Relaxed crystal structures

AlF3 (P6/mmm), relaxed in r2SCAN:
{"group": "P6/mmm", "cell": {"a": 6.953, "c": 3.599}, "sites": [["Al", "3f", 0.5, 0, 0], ["F", "3g", 0.5, 0, 0.5], ["F", "6l", 0.2109, 0.4218, 0]]}

AlF3 (Im-3), relaxed in r2SCAN:
{"group": "Im-3", "cell": {"a": 7.067}, "sites": [["Al", "8c", 0.25, 0.25, 0.25], ["F", "24g", 0, 0.213, 0.2826]]}

AlF3 (Cmmm), relaxed in r2SCAN:
{"group": "Cmmm", "cell": {"a": 9.464, "b": 13.81, "c": 3.596}, "sites": [["Al", "2b", 0.5, 0, 0], ["Al", "8p", 0.1847, 0.1275, 0], ["F", "2c", 0.5, 0, 0.5], ["F", "8q", 0.1819, 0.1275, 0.5], ["F", "8p", 0.3673, 0.092, 0], ["F", "4g", 0.138, 0, 0], ["F", "4i", 0, 0.1625, 0], ["F", "4e", 0.25, 0.25, 0]]}

AlF3 (I4/mcm), relaxed in r2SCAN:
{"group": "I4/mcm", "cell": {"a": 5.022, "c": 7.193}, "sites": [["Al", "4c", 0, 0, 0], ["F", "4a", 0, 0, 0.25], ["F", "8h", 0.2087, 0.7087, 0]]}
